Relaxed point defects in Zr4InN3 (P63/mmc)

Each is one defect in a periodic cell, named by the atoms that it adds and removes. Nearby atoms may have rearranged, and its site needn't be the most stable one. Unless it was free, the lattice is the bulk crystal's, which may come from another functional.

One N vacancy (In14N41Zr56), relaxed in r2SCAN:
111
Lattice="-8.1483 -2.8227 0 6.5186 -5.6453 0 0 0 25.5925" pbc="T T T"
N -3.269 -5.637 -0.002
N 0.003 -5.633 0.002
N 3.247 -5.649 0.002
N -4.877 -2.819 -0.002
N -1.632 -2.835 -0.002
N 1.639 -2.831 0.002
Zr -3.259 -3.764 1.34
Zr 1.617 -6.59 1.352
Zr -1.624 -6.538 1.375
Zr -6.48 -3.792 1.375
Zr 0.004 -3.751 1.352
Zr 3.269 -3.773 1.352
Zr -1.674 -0.96 1.375
N 0.008 -7.526 2.635
N -4.886 -4.704 2.638
N -1.631 -4.702 2.638
N 1.63 -4.704 2.63
N 4.883 -4.698 2.635
N -3.261 -1.884 2.638
N -0.003 -1.89 2.635
Zr -3.257 -5.651 3.907
Zr -0.002 -5.65 3.908
Zr 3.264 -5.645 3.908
Zr -4.895 -2.822 3.907
Zr -1.626 -2.818 3.907
Zr 1.627 -2.819 3.908
Zr 0 0 3.883
In -1.631 -6.591 6.397
In 1.63 -6.588 6.399
In -6.522 -3.76 6.397
In -3.259 -3.764 6.4
In -0.002 -3.763 6.399
In 3.26 -3.762 6.399
In -1.625 -0.94 6.397
Zr -3.259 -5.646 8.892
Zr 0 -5.646 8.893
Zr 3.26 -5.645 8.893
Zr -4.889 -2.822 8.892
Zr -1.629 -2.822 8.892
Zr 1.629 -2.823 8.893
Zr 0 0 8.893
N 0 -7.527 10.167
N -4.889 -4.705 10.166
N -1.629 -4.704 10.166
N 1.63 -4.704 10.167
N 4.889 -4.705 10.167
N -3.26 -1.881 10.166
N 0.001 -1.882 10.167
Zr -1.63 -6.586 11.435
Zr 1.629 -6.586 11.435
Zr -6.518 -3.763 11.435
Zr -3.259 -3.764 11.434
Zr 0 -3.763 11.435
Zr 3.259 -3.764 11.435
Zr -1.629 -0.941 11.435
N -3.259 -5.645 12.796
N 0 -5.645 12.796
N 3.259 -5.645 12.796
N -4.889 -2.823 12.796
N -1.63 -2.823 12.796
N 1.63 -2.823 12.796
N 0 0 12.796
Zr 0 -7.527 14.157
Zr -4.889 -4.704 14.158
Zr -1.63 -4.705 14.158
Zr 1.63 -4.704 14.159
Zr 4.889 -4.705 14.157
Zr -3.259 -1.882 14.158
Zr 0.001 -1.882 14.157
N -1.63 -6.586 15.426
N 1.63 -6.587 15.427
N -6.518 -3.763 15.426
N -3.259 -3.764 15.426
N -0.001 -3.763 15.427
N 3.26 -3.763 15.427
N -1.629 -0.941 15.426
Zr -3.259 -5.645 16.7
Zr -0.001 -5.646 16.7
Zr 3.26 -5.646 16.7
Zr -4.889 -2.823 16.7
Zr -1.63 -2.822 16.7
Zr 1.63 -2.822 16.7
Zr 0 0 16.699
In -0.005 -7.528 19.195
In -4.89 -4.706 19.193
In -1.628 -4.705 19.193
In 1.63 -4.704 19.192
In 4.892 -4.708 19.195
In -3.26 -1.88 19.193
In 0.001 -1.877 19.195
Zr -0.004 -5.65 21.686
Zr -3.256 -5.649 21.685
Zr 3.266 -5.646 21.686
Zr -4.894 -2.823 21.685
Zr -1.628 -2.818 21.685
Zr 1.627 -2.817 21.686
Zr 0 0 21.709
N -1.627 -6.578 22.957
N 1.631 -6.584 22.954
N -6.513 -3.77 22.957
N -3.259 -3.764 22.963
N 0.001 -3.766 22.954
N 3.257 -3.764 22.954
N -1.638 -0.942 22.957
Zr 0.044 -7.508 24.217
Zr -4.898 -4.695 24.241
Zr -1.633 -4.717 24.241
Zr 4.851 -4.676 24.217
Zr -3.246 -1.878 24.241
Zr -0.006 -1.93 24.217
Zr 1.63 -4.704 24.252
